Relaxed structures from a DFT study of a C vacancy near the interface of SiO2 on the polar faces of 4H-SiC

They can include metastable forms and reference structures, such as a clean host or a free molecule. Learned potentials proposed many of the starting structures, and made any amorphous part.

A periodic cell (C90H8O63Si120, charge -1, net moment 1 μB), relaxed in r2SCAN:
281
Lattice="11.0972 0 0 -0.4268 11.089 0 -0.8096 0.6209 25.9901" pbc="T T T"
C 4.084 4.618 0.469
C 4.932 1.612 0.644
C 0.998 5.323 0.668
C 6.179 6.823 0.706
C 8.269 9.009 0.704
C 10.852 0.101 0.773
C 7.964 1.008 0.753
C 1.897 2.367 0.751
C 10.032 3.038 0.783
C 7.045 3.863 0.784
C 9.195 6.052 0.81
C 0.194 8.292 0.826
C 5.274 9.763 0.803
C 2.31 10.544 0.848
Si 2.831 6.077 0.859
Si 3.631 2.909 1.219
Si 6.598 2.153 1.343
Si 5.736 5.106 1.286
Si 7.013 10.283 1.279
Si 1.458 0.654 1.399
Si 0.637 3.6 1.353
Si 8.75 4.303 1.385
Si -0.203 6.578 1.415
Si 7.854 7.301 1.351
Si 4.823 8.012 1.396
Si 1.931 8.78 1.444
Si 9.986 9.491 1.383
Si 4.031 11.018 1.383
Si 9.638 1.354 1.501
C 2.759 5.892 3.101
C 6.595 2.145 3.238
C 3.622 2.904 3.156
C 0.629 3.622 3.245
C 5.726 5.108 3.197
C 7.879 7.316 3.241
C 7.034 10.306 3.204
C 1.463 0.678 3.28
C 9.607 1.39 3.339
C 8.74 4.353 3.263
C -0.216 6.574 3.281
C 4.898 8.076 3.281
C 1.894 8.82 3.32
C 9.999 9.522 3.27
C 4.038 11.035 3.264
Si 5.309 3.388 3.836
Si 2.353 4.169 3.776
Si 7.436 5.591 3.849
Si 4.437 6.343 3.821
Si 6.172 0.426 3.868
Si 3.184 1.187 3.857
Si 0.216 1.913 3.917
Si 8.299 2.632 3.887
Si 10.453 4.85 3.879
Si 1.508 7.069 3.858
Si 9.587 7.8 3.885
Si 6.599 8.568 3.853
Si 3.611 9.305 3.895
Si 0.613 10.037 3.903
Si 8.726 10.751 3.9
C 5.313 3.381 5.747
C 2.345 4.135 5.723
C 4.456 6.343 5.743
C 6.172 0.419 5.767
C 3.183 1.178 5.769
C 0.2 1.909 5.8
C 8.296 2.635 5.775
C 10.443 4.854 5.769
C 7.442 5.597 5.751
C 1.49 7.075 5.767
C 9.588 7.809 5.778
C 6.6 8.568 5.759
C 3.61 9.309 5.79
C 0.613 10.042 5.801
C 8.724 10.76 5.788
Si 1.479 0.679 6.41
Si 9.58 1.402 6.387
Si 6.585 2.141 6.38
Si 3.61 2.902 6.38
Si 0.645 3.639 6.375
Si 8.729 4.365 6.371
Si 5.728 5.113 6.362
Si 2.763 5.847 6.382
Si -0.215 6.581 6.376
Si 7.869 7.328 6.369
Si 4.889 8.066 6.379
Si 1.903 8.802 6.397
Si 10.008 9.536 6.407
Si 7.017 10.28 6.405
Si 4.036 11.032 6.399
C 1.477 0.679 8.305
C 9.576 1.397 8.267
C 6.58 2.133 8.27
C 3.612 2.893 8.292
C 0.644 3.636 8.264
C 8.73 4.362 8.257
C 5.727 5.115 8.255
C 2.758 5.846 8.292
C -0.216 6.586 8.26
C 7.862 7.334 8.252
C 4.886 8.068 8.282
C 1.904 8.803 8.295
C 10.007 9.539 8.297
C 7.013 10.286 8.302
C 4.033 11.028 8.302
Si 6.992 3.863 8.846
Si 9.161 6.117 8.838
Si 7.873 0.924 8.923
Si 4.88 1.66 8.945
Si 1.909 2.409 8.93
Si 10.039 3.113 8.855
Si 4.032 4.615 8.924
Si 1.052 5.353 8.917
Si 6.163 6.834 8.898
Si 3.186 7.571 8.924
Si 0.195 8.305 8.911
Si 8.294 9.049 8.914
Si 5.306 9.789 8.93
Si 2.328 10.529 8.924
Si -0.666 11.272 8.915
C 10.048 3.101 10.723
C 6.981 3.853 10.703
C 9.158 6.123 10.691
C 7.874 0.928 10.839
C 1.904 2.416 10.842
C 4.035 4.615 10.838
C 1.048 5.348 10.833
C 6.162 6.834 10.8
C 3.188 7.573 10.836
C 0.188 8.3 10.807
C 8.291 9.049 10.813
C 5.305 9.789 10.84
C 2.322 10.53 10.818
C -0.672 11.279 10.813
C 4.876 1.656 10.881
Si 8.728 4.358 11.117
Si 1.468 0.681 11.421
Si 5.767 5.097 11.404
Si -0.262 6.566 11.41
Si 7.877 7.303 11.402
Si 1.891 8.805 11.431
Si 10.008 9.548 11.41
Si 9.583 1.431 11.463
Si 6.601 2.169 11.464
Si 3.597 2.907 11.51
Si 0.6 3.627 11.466
Si 2.76 5.849 11.466
Si 4.896 8.065 11.474
Si 7.016 10.284 11.451
Si 4.017 11.003 11.49
C 8.732 4.342 12.844
C 1.47 0.682 13.282
C 5.809 5.084 13.29
C -0.292 6.538 13.317
C 7.894 7.275 13.301
C 1.87 8.801 13.31
C 10.009 9.563 13.283
C 7.014 10.283 13.342
C 9.578 1.457 13.448
C 6.613 2.179 13.405
C 0.558 3.63 13.424
C 2.776 5.863 13.377
C 4.91 8.058 13.421
C 4.012 10.984 13.416
C 3.576 2.925 13.478
Si 7.63 5.442 13.818
Si 8.349 2.883 13.902
Si 10.189 4.797 13.87
Si 4.546 6.303 13.941
Si 1.413 7.077 13.912
Si 9.588 7.819 13.864
Si 0.611 10.05 13.902
Si 8.722 10.782 13.945
Si 6.162 0.428 13.979
Si 3.157 1.151 13.977
Si 0.219 1.879 14.007
Si 5.34 3.416 13.98
Si 6.652 8.53 13.973
Si 3.548 9.22 14.048
Si 2.24 4.198 14.054
C 8.713 4.412 15.17
H 1.25 7.153 15.359
O 9.525 7.952 15.497
O 6.05 0.412 15.597
O 2.951 1.032 15.611
O 5.497 3.628 15.616
O 4.779 6.17 15.575
O 6.969 8.568 15.609
O 0.662 10.219 15.551
O 8.721 10.524 15.58
O 0.423 1.668 15.671
O 1.983 4.48 15.672
O 3.314 8.942 15.669
Si 8.466 9.012 16.14
Si 1.524 0.553 16.238
H 8.694 4.453 16.256
Si 5.17 4.918 16.54
H 10.384 1.752 17.094
Si 2.379 5.13 17.111
O 2.417 6.747 17.111
Si 3.046 8.247 17.126
Si 6.203 0.739 17.156
O 7.432 1.774 17.316
O 3.862 4.575 17.428
O 4.866 1.459 17.737
O 6.259 5.283 17.672
O 8.713 8.955 17.707
O 4.494 8.189 17.825
O 1.215 11.514 17.839
O 6.043 10.405 17.899
O 9.996 1.526 17.952
O 2.047 9.105 18.068
O 1.473 4.568 18.326
Si 8.588 2.152 18.383
O 8.702 3.775 18.505
O 8.921 6.476 18.706
Si 5.538 9.068 18.673
Si 8.34 7.975 18.932
Si 1.45 10.327 18.949
O 6.729 8.04 19.04
Si 4.533 2.208 19.14
O 2.968 2.582 19.256
Si 5.866 5.032 19.269
O 5.464 3.477 19.415
Si 8.688 5.065 19.489
Si 1.862 3.682 19.646
O 0.023 10.017 19.625
H 4.82 5.928 19.747
O 8.137 1.46 19.774
O 4.838 9.553 20.035
O 7.215 5.212 20.147
O 0.507 2.974 20.185
O 2.478 10.657 20.18
O 4.946 1.153 20.281
O 8.969 8.61 20.256
O 9.795 4.848 20.635
Si 4.027 10.771 20.707
Si 10.04 9.69 20.786
O 2.437 4.619 20.861
Si 8.649 1.168 21.276
Si -0.522 3.586 21.298
O 9.24 10.996 21.292
O 0.945 6.614 21.638
O 9.503 2.473 21.729
O -0.311 8.964 22.01
Si 1.644 5.235 22.148
O 7.335 0.914 22.194
O 4.463 10.728 22.267
O 0.425 4.178 22.492
Si 0.062 7.537 22.645
O 9.831 6.704 23.106
Si 5.617 11.555 23.09
O 2.56 5.568 23.438
O 5.314 1.688 23.826
O 0.994 7.786 23.904
O 8.79 4.409 24.094
O 3.795 3.584 24.178
O 2.801 1.184 24.34
O 9.797 1.999 24.318
O 5.113 5.87 24.303
O 3.853 7.998 24.321
O 6.608 8.24 24.272
O 8.684 10.363 24.339
O 6.137 10.656 24.31
Si 9.524 5.846 24.442
O 0.022 11.163 24.383
Si 3.66 5.122 24.58
Si 4.063 2.117 24.75
Si 5.292 7.425 24.831
O 2.228 9.695 24.751
Si 7.282 9.652 24.841
Si 2.278 8.063 24.857
Si 9.648 11.588 24.902
Si 1.509 11.086 25.016
Si 8.818 3.082 25.055
O -0.157 5.637 25.242
O 7.484 2.086 25.345
O 8.504 6.745 25.338
H 1.006 2.978 25.644
H 6.267 4.48 25.679
H -0.589 8.877 25.72
H 4.406 10.365 25.702

A periodic cell (C90H8O63Si120), relaxed in r2SCAN:
281
Lattice="11.0972 0 0 -0.4268 11.089 0 -0.8096 0.6209 25.9901" pbc="T T T"
C 4.029 4.547 0.504
C 4.924 1.631 0.618
C 7.937 1.038 0.727
C 0.891 5.216 0.738
C 5.981 6.897 0.685
C 8.271 9.01 0.688
C 10.832 0.089 0.754
C 1.863 2.341 0.751
C 9.976 3.029 0.777
C 7.001 3.906 0.765
C 9.145 6.09 0.776
C 0.309 8.255 0.824
C 5.285 9.83 0.776
C 2.328 10.55 0.768
Si 2.67 5.721 1.004
Si 3.605 2.851 1.232
Si 6.579 2.181 1.335
Si 5.676 5.131 1.282
Si 7.765 7.326 1.321
Si 7.024 10.314 1.258
Si 1.443 0.626 1.373
Si 0.56 3.519 1.384
Si 8.713 4.325 1.364
Si -0.239 6.571 1.428
Si 4.714 8.179 1.419
Si 2.067 8.82 1.439
Si 10.019 9.463 1.364
Si 4.032 11.06 1.353
Si 9.608 1.345 1.485
C 2.738 5.878 3.035
C 6.579 2.156 3.224
C 3.603 2.889 3.154
C 8.719 4.362 3.242
C 5.702 5.115 3.183
C 7.846 7.317 3.213
C 9.994 9.511 3.249
C 7.023 10.312 3.183
C 4.025 11.041 3.241
C 1.454 0.66 3.257
C 9.589 1.384 3.322
C 0.601 3.598 3.255
C -0.236 6.569 3.28
C 4.872 8.099 3.278
C 1.902 8.824 3.3
Si 5.292 3.389 3.833
Si 2.328 4.137 3.78
Si 7.416 5.596 3.841
Si 4.428 6.354 3.807
Si 1.485 7.078 3.84
Si 6.584 8.577 3.845
Si 6.162 0.433 3.856
Si 3.168 1.176 3.858
Si 0.198 1.888 3.918
Si 8.286 2.635 3.876
Si 10.429 4.842 3.88
Si 9.562 7.797 3.873
Si 3.601 9.323 3.916
Si 0.603 10.027 3.894
Si 8.717 10.746 3.887
C 5.302 3.383 5.735
C 2.334 4.137 5.708
C 7.429 5.598 5.737
C 4.437 6.346 5.72
C 1.484 7.072 5.741
C 6.588 8.57 5.745
C 6.162 0.42 5.753
C 3.172 1.175 5.761
C 0.191 1.898 5.792
C 8.287 2.635 5.76
C 10.43 4.85 5.76
C 9.572 7.807 5.761
C 3.601 9.317 5.793
C 0.606 10.034 5.786
C 8.715 10.756 5.772
Si 1.47 0.671 6.409
Si 9.569 1.397 6.382
Si 6.577 2.142 6.374
Si 3.601 2.899 6.376
Si 0.631 3.633 6.37
Si 8.716 4.364 6.367
Si 5.716 5.115 6.354
Si 2.752 5.848 6.378
Si -0.227 6.579 6.365
Si 7.856 7.328 6.364
Si 4.879 8.07 6.376
Si 1.895 8.801 6.395
Si 9.997 9.532 6.4
Si 7.008 10.281 6.398
Si 4.03 11.037 6.404
C 8.724 4.362 8.247
C 5.719 5.116 8.242
C -0.22 6.586 8.245
C 7.856 7.334 8.242
C 1.472 0.675 8.298
C 9.569 1.396 8.257
C 6.574 2.133 8.259
C 3.605 2.893 8.281
C 0.639 3.634 8.253
C 2.752 5.846 8.279
C 4.881 8.067 8.272
C 1.898 8.8 8.286
C 10.002 9.538 8.286
C 7.008 10.285 8.291
C 4.029 11.03 8.297
Si 10.033 3.111 8.85
Si 6.986 3.864 8.839
Si 9.156 6.118 8.831
Si 7.867 0.924 8.919
Si 4.876 1.661 8.943
Si 1.903 2.408 8.926
Si 4.027 4.614 8.918
Si 1.046 5.351 8.911
Si 6.159 6.835 8.894
Si 3.182 7.57 8.921
Si 0.19 8.304 8.908
Si 8.289 9.049 8.909
Si 5.303 9.789 8.928
Si 2.325 10.527 8.922
Si -0.672 11.27 8.912
C 10.047 3.1 10.714
C 6.981 3.854 10.693
C 9.158 6.123 10.682
C 7.873 0.928 10.832
C 1.903 2.415 10.834
C 4.034 4.615 10.828
C 1.047 5.348 10.824
C 6.163 6.834 10.792
C 3.189 7.572 10.829
C 0.189 8.3 10.8
C 8.291 9.049 10.805
C 5.306 9.789 10.833
C 2.323 10.528 10.811
C -0.673 11.278 10.806
C 4.876 1.658 10.873
Si 8.729 4.359 11.112
Si 1.468 0.68 11.417
Si 5.767 5.097 11.398
Si -0.261 6.566 11.408
Si 7.878 7.303 11.4
Si 1.893 8.803 11.431
Si 10.009 9.547 11.409
Si 9.583 1.43 11.461
Si 6.602 2.169 11.459
Si 3.597 2.908 11.507
Si 0.6 3.627 11.463
Si 2.76 5.848 11.463
Si 4.898 8.064 11.472
Si 7.017 10.284 11.45
Si 4.019 11.003 11.486
C 8.737 4.342 12.837
C 1.475 0.682 13.275
C 5.813 5.084 13.28
C -0.287 6.538 13.313
C 7.899 7.275 13.298
C 1.878 8.801 13.308
C 10.015 9.563 13.28
C 7.021 10.282 13.339
C 9.582 1.456 13.443
C 6.618 2.179 13.395
C 0.563 3.631 13.42
C 2.781 5.863 13.372
C 4.918 8.059 13.416
C 4.019 10.985 13.41
C 3.581 2.926 13.472
Si 7.634 5.442 13.812
Si 8.354 2.883 13.896
Si 10.193 4.797 13.866
Si 4.553 6.303 13.935
Si 1.419 7.077 13.913
Si 9.594 7.819 13.865
Si 0.617 10.05 13.9
Si 8.728 10.781 13.947
Si 6.169 0.429 13.975
Si 3.164 1.152 13.97
Si 0.225 1.879 14.002
Si 5.346 3.416 13.973
Si 6.661 8.53 13.979
Si 3.558 9.22 14.046
Si 2.245 4.2 14.056
C 8.716 4.411 15.163
H 1.262 7.15 15.361
O 9.537 7.951 15.498
O 0.674 10.22 15.547
O 6.067 0.418 15.593
O 2.963 1.034 15.603
O 5.515 3.628 15.606
O 4.794 6.169 15.566
O 6.987 8.568 15.614
O 8.733 10.523 15.581
O 0.435 1.669 15.664
O 1.995 4.487 15.676
O 3.344 8.944 15.668
Si 1.538 0.554 16.232
H 8.696 4.453 16.249
Si 8.485 9.012 16.152
Si 5.192 4.918 16.532
H 10.409 1.765 17.078
Si 2.407 5.138 17.112
O 2.457 6.754 17.114
Si 3.098 8.25 17.13
Si 6.23 0.741 17.152
O 7.456 1.779 17.316
O 3.887 4.569 17.421
O 4.892 1.456 17.738
O 6.282 5.29 17.662
O 8.754 8.959 17.721
O 1.665 0.427 17.832
O 4.554 8.185 17.821
O 10.03 1.537 17.939
O 6.083 10.409 17.894
O 2.108 9.116 18.074
O 1.515 4.587 18.346
Si 8.618 2.144 18.381
O 8.722 3.766 18.527
O 8.95 6.476 18.707
Si 5.589 9.073 18.676
Si 1.493 10.337 18.942
Si 8.406 7.987 18.962
Si 4.566 2.213 19.136
O 6.795 8.08 19.091
O 2.997 2.578 19.26
Si 5.886 5.043 19.256
O 5.488 3.489 19.409
Si 8.703 5.071 19.491
O 0.074 10.025 19.635
Si 1.896 3.68 19.65
H 4.836 5.94 19.731
O 8.186 1.42 19.765
O 4.866 9.562 20.027
O 7.229 5.228 20.144
O 0.531 2.987 20.183
O 2.513 10.682 20.176
O 4.991 1.168 20.283
O 9.093 8.566 20.294
O 9.799 4.856 20.652
Si 4.061 10.784 20.69
Si -0.963 9.681 20.825
O 2.474 4.59 20.895
Si 8.692 1.14 21.269
Si -0.512 3.586 21.284
O 9.281 10.964 21.323
O 9.534 2.455 21.719
O 1.07 6.656 21.651
Si 1.654 5.223 22.146
O -0.13 9.037 22.062
O 7.37 0.904 22.193
O 4.484 10.73 22.257
O 0.419 4.197 22.487
Si 0.375 7.657 22.74
Si 5.635 11.564 23.067
O 10.117 6.846 23.245
O 2.473 5.587 23.512
O 5.317 1.694 23.8
O 8.816 4.492 24.095
O 3.824 8.129 24.076
O 3.826 3.616 24.153
O 2.788 1.253 24.302
O 9.72 2.035 24.305
O 4.995 5.939 24.347
Si 2.183 8.165 24.285
O 6.566 8.237 24.303
O 8.675 10.364 24.328
O 6.134 10.669 24.306
O -0.029 11.298 24.336
O 2.027 9.759 24.423
Si 9.604 5.904 24.452
Si 3.596 5.117 24.614
Si 4.074 2.142 24.717
Si 5.167 7.514 24.781
Si 7.271 9.654 24.828
Si 1.462 11.158 24.92
Si 9.592 11.629 24.879
Si 8.772 3.138 25.035
O 7.426 2.147 25.324
O -0.121 5.607 25.295
O 8.574 6.822 25.322
H 0.97 2.97 25.644
H 6.225 4.512 25.66
O 1.937 7.427 25.725
H -0.506 8.847 25.716
H 4.409 10.407 25.674

A periodic cell (C90H8O63Si120), relaxed in r2SCAN:
281
Lattice="11.0972 0 0 -0.4268 11.089 0 -0.8096 0.6209 25.9901" pbc="T T T"
C 4.101 4.629 0.533
C 4.946 1.632 0.63
C 10.833 0.145 0.747
C 7.938 1.035 0.749
C 1.034 5.395 0.74
C 0.134 8.324 0.739
C 8.25 9.039 0.71
C 2.297 10.679 0.673
C 1.886 2.44 0.752
C 10.025 3.079 0.791
C 7.057 3.889 0.786
C 9.204 6.089 0.821
C 6.195 6.83 0.762
C 5.208 9.711 0.814
Si 1.903 8.875 1.047
Si 3.635 2.903 1.24
Si 5.772 5.107 1.324
Si 2.91 5.895 1.29
Si 6.978 10.29 1.286
Si 4.01 11.042 1.337
Si 1.442 0.717 1.355
Si 6.596 2.179 1.354
Si 0.63 3.639 1.381
Si 8.754 4.337 1.395
Si -0.204 6.632 1.433
Si 7.872 7.328 1.377
Si 4.841 7.921 1.441
Si 9.963 9.531 1.362
Si 9.621 1.382 1.49
C 1.949 8.787 3.086
C 1.474 0.679 3.235
C 6.598 2.152 3.241
C 3.631 2.895 3.168
C 5.744 5.104 3.222
C 2.776 5.821 3.197
C 10.007 9.529 3.241
C 7.028 10.307 3.198
C 4.035 11.035 3.223
C 9.603 1.395 3.325
C 0.629 3.622 3.261
C 8.748 4.365 3.268
C -0.205 6.587 3.284
C 7.892 7.324 3.254
C 4.901 8.049 3.292
Si 3.191 1.176 3.847
Si 2.348 4.112 3.845
Si 1.521 7.085 3.823
Si 3.611 9.299 3.838
Si 0.648 10.016 3.811
Si 6.169 0.428 3.86
Si 0.213 1.9 3.91
Si 8.304 2.639 3.892
Si 5.318 3.381 3.858
Si 10.459 4.856 3.892
Si 7.453 5.597 3.872
Si 4.469 6.324 3.885
Si 9.598 7.813 3.889
Si 6.608 8.569 3.863
Si 8.732 10.756 3.891
C 1.508 7.082 5.732
C 3.611 9.302 5.745
C 0.641 10.022 5.733
C 6.175 0.416 5.754
C 3.192 1.172 5.753
C 0.208 1.898 5.787
C 8.305 2.634 5.773
C 5.321 3.378 5.757
C 2.351 4.117 5.751
C 10.455 4.854 5.772
C 7.453 5.597 5.761
C 4.469 6.334 5.768
C 9.597 7.81 5.771
C 6.605 8.566 5.757
C 8.733 10.757 5.774
Si 1.491 0.663 6.387
Si 9.587 1.396 6.386
Si 6.594 2.135 6.385
Si 3.621 2.887 6.397
Si 0.647 3.627 6.388
Si 8.74 4.362 6.381
Si 5.744 5.105 6.384
Si 2.769 5.843 6.39
Si -0.201 6.584 6.37
Si 7.879 7.329 6.375
Si 4.893 8.069 6.379
Si 1.918 8.8 6.382
Si 10.027 9.534 6.386
Si 7.025 10.28 6.402
Si 4.042 11.023 6.386
C -0.202 6.584 8.249
C 7.873 7.334 8.249
C 1.486 0.668 8.284
C 9.586 1.393 8.261
C 6.591 2.127 8.268
C 3.622 2.884 8.294
C 0.65 3.628 8.266
C 8.741 4.358 8.258
C 5.738 5.11 8.262
C 2.764 5.843 8.288
C 4.894 8.068 8.274
C 1.915 8.799 8.277
C 10.024 9.539 8.276
C 7.024 10.284 8.293
C 4.042 11.021 8.287
Si 9.173 6.115 8.837
Si 7.884 0.92 8.925
Si 4.891 1.651 8.947
Si 1.916 2.399 8.928
Si 10.047 3.107 8.861
Si 7.003 3.857 8.852
Si 4.04 4.609 8.928
Si 1.059 5.347 8.92
Si 6.173 6.834 8.9
Si 3.195 7.568 8.923
Si 0.207 8.304 8.904
Si 8.308 9.049 8.908
Si 5.317 9.787 8.929
Si 2.338 10.524 8.917
Si -0.655 11.268 8.91
C 10.057 3.096 10.723
C 6.992 3.849 10.703
C 9.169 6.12 10.687
C 7.885 0.924 10.836
C 1.913 2.409 10.837
C 4.043 4.611 10.836
C 1.056 5.344 10.831
C 6.172 6.832 10.797
C 3.198 7.569 10.831
C 0.199 8.297 10.797
C 8.303 9.048 10.805
C 5.316 9.786 10.834
C 2.332 10.526 10.808
C -0.661 11.276 10.805
C 4.887 1.651 10.877
Si 8.739 4.356 11.119
Si 1.478 0.676 11.42
Si 5.777 5.094 11.405
Si -0.252 6.564 11.411
Si 7.889 7.302 11.402
Si 1.901 8.801 11.429
Si 10.02 9.545 11.408
Si 9.594 1.427 11.464
Si 6.612 2.164 11.465
Si 3.606 2.902 11.51
Si 0.61 3.622 11.468
Si 2.769 5.845 11.468
Si 4.906 8.062 11.476
Si 7.026 10.281 11.452
Si 4.026 10.999 11.488
C 8.743 4.34 12.843
C 1.48 0.679 13.278
C 5.819 5.081 13.287
C -0.281 6.537 13.315
C 7.905 7.273 13.3
C 1.88 8.798 13.305
C 10.02 9.561 13.279
C 7.023 10.281 13.342
C 9.589 1.454 13.444
C 6.623 2.176 13.4
C 0.569 3.627 13.424
C 2.786 5.86 13.376
C 4.922 8.055 13.421
C 4.021 10.98 13.409
C 3.586 2.921 13.475
Si 7.64 5.44 13.817
Si 8.359 2.88 13.9
Si 10.2 4.795 13.87
Si 4.556 6.299 13.941
Si 1.424 7.075 13.913
Si 9.6 7.818 13.866
Si 0.621 10.047 13.901
Si 8.732 10.781 13.944
Si 6.168 0.427 13.979
Si 3.167 1.148 13.975
Si 0.23 1.875 14.008
Si 5.35 3.412 13.979
Si 6.665 8.528 13.979
Si 3.558 9.216 14.045
Si 2.249 4.196 14.06
C 8.723 4.41 15.168
H 1.263 7.151 15.359
O 9.54 7.954 15.498
O 0.675 10.216 15.549
O 6.033 0.429 15.595
O 2.963 1.029 15.608
O 5.506 3.62 15.613
O 4.787 6.16 15.573
O 6.989 8.569 15.613
O 8.736 10.527 15.578
O 0.435 1.663 15.671
O 1.991 4.478 15.679
O 3.322 8.94 15.663
Si 8.487 9.017 16.146
Si 1.538 0.549 16.238
H 8.702 4.451 16.254
Si 5.179 4.908 16.539
H 10.391 1.744 17.104
Si 2.394 5.127 17.12
O 2.436 6.743 17.114
Si 3.074 8.24 17.122
Si 6.205 0.745 17.155
O 7.431 1.786 17.301
O 3.875 4.561 17.43
O 6.268 5.273 17.671
O 8.75 8.971 17.715
O 4.874 1.444 17.778
O 4.54 8.169 17.786
O 1.233 11.509 17.839
O 6.075 10.403 17.872
O 9.995 1.521 17.959
O 2.09 9.105 18.076
Si 8.584 2.152 18.375
O 1.498 4.579 18.352
O 8.706 3.773 18.508
Si 5.571 9.061 18.637
O 8.938 6.482 18.683
Si 8.382 7.987 18.939
Si 1.475 10.324 18.949
O 6.771 8.062 19.049
Si 4.549 2.207 19.177
O 2.989 2.606 19.316
Si 5.875 5.03 19.267
O 5.491 3.471 19.435
Si 8.691 5.079 19.47
O 0.05 10.021 19.637
Si 1.87 3.702 19.681
H 4.82 5.92 19.74
O 8.118 1.451 19.761
O 4.835 9.544 19.977
O 7.224 5.233 20.14
O 0.513 2.986 20.208
O 2.493 10.656 20.189
O 4.951 1.153 20.329
O 9.04 8.58 20.275
O 9.798 4.876 20.62
Si 4.048 10.745 20.69
Si 10.074 9.702 20.802
O 2.397 4.652 20.917
Si 8.636 1.167 21.26
Si -0.548 3.601 21.285
O 9.227 10.993 21.286
O 9.479 2.483 21.707
O 1.045 6.711 21.805
O -0.247 9.048 22.064
O 7.328 0.926 22.201
Si 1.6 5.238 22.212
O 4.538 10.62 22.235
O 0.348 4.218 22.505
Si 0.164 7.668 22.769
Si 5.595 11.547 23.063
O 9.935 6.823 23.203
O 2.439 5.431 23.58
O 5.15 1.614 23.739
O 8.813 4.516 24.132
O 1.062 7.992 24.079
O 2.317 10.308 24.148
O 4.931 6.179 24.242
O 2.583 1.796 24.323
O 9.692 2.075 24.3
O 4.268 3.807 24.284
O 6.496 8.362 24.307
O 8.663 10.408 24.337
O -0.046 11.364 24.282
O 6.131 10.779 24.372
Si 9.574 5.932 24.494
Si 3.651 5.231 24.632
Si 4.09 2.291 24.727
O 3.672 8.271 24.748
Si 1.467 11.509 24.811
Si 5.178 7.618 24.926
Si 2.154 8.863 24.892
Si 7.253 9.732 24.858
Si 9.582 11.676 24.871
Si 8.762 3.167 25.061
O 7.405 2.183 25.346
O -0.1 5.742 25.316
O 8.513 6.824 25.355
H 1 3.082 25.648
H -0.808 8.846 25.645
H 6.252 4.515 25.68
H 4.386 10.335 25.712
